Relaxed crystal structures

CsScTe2 (R-3m), relaxed in r2SCAN+rVV10:
{"group": "R-3m", "cell": {"a": 4.316, "c": 26.363}, "sites": [["Cs", "3a", 0, 0, 0], ["Sc", "3b", 0, 0, 0.5], ["Te", "6c", 0, 0, 0.2274]]}

TlScTe2 (R-3m), relaxed in r2SCAN+rVV10:
{"group": "R-3m", "cell": {"a": 4.226, "c": 24.136}, "sites": [["Tl", "3a", 0, 0, 0], ["Sc", "3b", 0, 0, 0.5], ["Te", "6c", 0, 0, 0.2348]]}

Sc4GeAs2Te4 (P2/m), relaxed in r2SCAN+rVV10:
{"group": "P2/m", "cell": {"a": 6.918, "b": 4.004, "c": 10.499, "beta": 102.53}, "sites": [["Ge", "1a", 0, 0, 0], ["As", "1g", 0.5, 0, 0.5], ["As", "1f", 0, 0.5, 0.5], ["Sc", "2m", 0.1135, 0, 0.3531], ["Sc", "2n", 0.6226, 0.5, 0.3497], ["Te", "2m", 0.7238, 0, 0.1784], ["Te", "2n", 0.2309, 0.5, 0.178]]}

TlSc13Te20 (C2/m), relaxed in r2SCAN+rVV10:
{"group": "C2/m", "cell": {"a": 7.162, "b": 20.679, "c": 14.645, "beta": 99.8}, "sites": [["Tl", "2a", 0, 0, 0], ["Sc", "2d", 0, 0.5, 0.5], ["Sc", "4h", 0, 0.3003, 0.5], ["Sc", "4i", 0.7683, 0, 0.2603], ["Sc", "8j", 0.7417, 0.2034, 0.2529], ["Sc", "8j", 0.7566, 0.4023, 0.2571], ["Te", "4i", 0.3981, 0, 0.1491], ["Te", "8j", 0.3753, 0.1989, 0.145], ["Te", "8j", 0.3805, 0.3981, 0.1514], ["Te", "4i", 0.1344, 0, 0.3829], ["Te", "8j", 0.1263, 0.2007, 0.3837], ["Te", "8j", 0.1308, 0.3994, 0.3851]]}

CsSc21Te32 (C2/m), relaxed in r2SCAN+rVV10:
{"group": "C2/m", "cell": {"a": 14.301, "b": 16.551, "c": 16.482, "beta": 107.74}, "sites": [["Cs", "2a", 0, 0, 0], ["Sc", "2d", 0, 0.5, 0.5], ["Sc", "8j", 0.2447, 0.1269, 0.5005], ["Sc", "4i", 0.7542, 0, 0.2736], ["Sc", "4i", 0.2536, 0, 0.2778], ["Sc", "8j", 0.7524, 0.2434, 0.2762], ["Sc", "8j", -0.0001, 0.1258, 0.2758], ["Sc", "8j", -0.003, 0.3739, 0.2687], ["Te", "4i", 0.8851, 0, 0.1758], ["Te", "4i", 0.3815, 0, 0.1735], ["Te", "8j", 0.8825, 0.2483, 0.1745], ["Te", "8j", 0.1363, 0.1279, 0.1815], ["Te", "8j", 0.1309, 0.3766, 0.1738], ["Te", "4i", 0.1276, 0, 0.3946], ["Te", "4i", 0.6271, 0, 0.3924], ["Te", "8j", 0.127, 0.2514, 0.3938], ["Te", "8j", 0.3786, 0.1249, 0.3941], ["Te", "8j", 0.3759, 0.3768, 0.3915]]}

KSc21Te32 (P2/m), relaxed in r2SCAN+rVV10:
{"group": "P2/m", "cell": {"a": 7.167, "b": 16.555, "c": 14.464, "beta": 100.02}, "sites": [["K", "1a", 0, 0, 0], ["Sc", "1g", 0.5, 0, 0.5], ["Sc", "2l", 0.5, 0.2516, 0.5], ["Sc", "2k", 0, 0.3764, 0.5], ["Sc", "2m", 0.7688, 0, 0.2601], ["Sc", "4o", 0.2565, 0.1231, 0.2562], ["Sc", "4o", 0.7397, 0.2551, 0.251], ["Sc", "4o", 0.2416, 0.374, 0.2463], ["Sc", "2n", 0.7454, 0.5, 0.2456], ["Te", "2m", 0.4009, 0, 0.1493], ["Te", "4o", 0.8783, 0.1287, 0.151], ["Te", "4o", 0.3734, 0.2486, 0.1412], ["Te", "4o", 0.8714, 0.3748, 0.1378], ["Te", "2n", 0.3723, 0.5, 0.1405], ["Te", "2m", 0.1349, 0, 0.3829], ["Te", "4o", 0.631, 0.1269, 0.3852], ["Te", "4o", 0.1271, 0.2535, 0.3817], ["Te", "4o", 0.6244, 0.3766, 0.3818], ["Te", "2n", 0.1197, 0.5, 0.3794]]}

GeTa2Te4 (Pnnm), relaxed in r2SCAN+rVV10:
{"group": "Pnnm", "cell": {"a": 6.412, "b": 15.169, "c": 3.72}, "sites": [["Ge", "2a", 0, 0, 0], ["Ta", "4g", -0.0015, 0.2503, 0], ["Te", "4g", 0.3366, 0.1308, 0], ["Te", "4g", 0.3273, 0.3682, 0]]}

KSc21Te32 (P2/m), relaxed in r2SCAN+rVV10:
{"group": "P2/m", "cell": {"a": 7.142, "b": 16.519, "c": 14.04, "beta": 100.31}, "sites": [["K", "1a", 0, 0, 0], ["Sc", "2j", 0.5, 0.3679, 0], ["Sc", "2k", 0, 0.1313, 0.5], ["Sc", "1h", 0.5, 0.5, 0.5], ["Sc", "2m", 0.7587, 0, 0.2605], ["Sc", "4o", 0.2513, 0.1258, 0.2538], ["Sc", "4o", 0.7515, 0.2507, 0.2562], ["Sc", "4o", 0.2472, 0.374, 0.2516], ["Sc", "2n", 0.7472, 0.5, 0.2509], ["Te", "2m", 0.3935, 0, 0.1455], ["Te", "4o", 0.8762, 0.1292, 0.1428], ["Te", "4o", 0.3739, 0.2513, 0.1283], ["Te", "4o", 0.8693, 0.3751, 0.1279], ["Te", "2n", 0.3704, 0.5, 0.12], ["Te", "2m", 0.1385, 0, 0.3868], ["Te", "4o", 0.6286, 0.1287, 0.3814], ["Te", "4o", 0.1302, 0.253, 0.3781], ["Te", "4o", 0.6198, 0.3781, 0.3755], ["Te", "2n", 0.1258, 0.5, 0.3723]]}

KSc21Te32 (P2/m), relaxed in r2SCAN+rVV10:
{"group": "P2/m", "cell": {"a": 7.278, "b": 16.617, "c": 13.684, "beta": 100.73}, "sites": [["K", "1a", 0, 0, 0], ["Sc", "2j", 0.5, 0.124, 0], ["Sc", "2i", 0, 0.2545, 0], ["Sc", "1b", 0, 0.5, 0], ["Sc", "2m", 0.7582, 0, 0.2552], ["Sc", "4o", 0.7379, 0.2564, 0.2533], ["Sc", "4o", 0.2521, 0.3754, 0.2434], ["Sc", "1g", 0.5, 0, 0.5], ["Sc", "2k", 0, 0.1238, 0.5], ["Sc", "2k", 0, 0.3714, 0.5], ["Sc", "1h", 0.5, 0.5, 0.5], ["Te", "2m", 0.4062, 0, 0.13], ["Te", "4o", 0.8647, 0.136, 0.132], ["Te", "4o", 0.3698, 0.2495, 0.1266], ["Te", "4o", 0.8772, 0.3756, 0.1257], ["Te", "2n", 0.3642, 0.5, 0.1256], ["Te", "2m", 0.1311, 0, 0.3751], ["Te", "4o", 0.6293, 0.1237, 0.3767], ["Te", "4o", 0.1125, 0.2524, 0.3736], ["Te", "4o", 0.6223, 0.3766, 0.3773], ["Te", "2n", 0.127, 0.5, 0.3758]]}
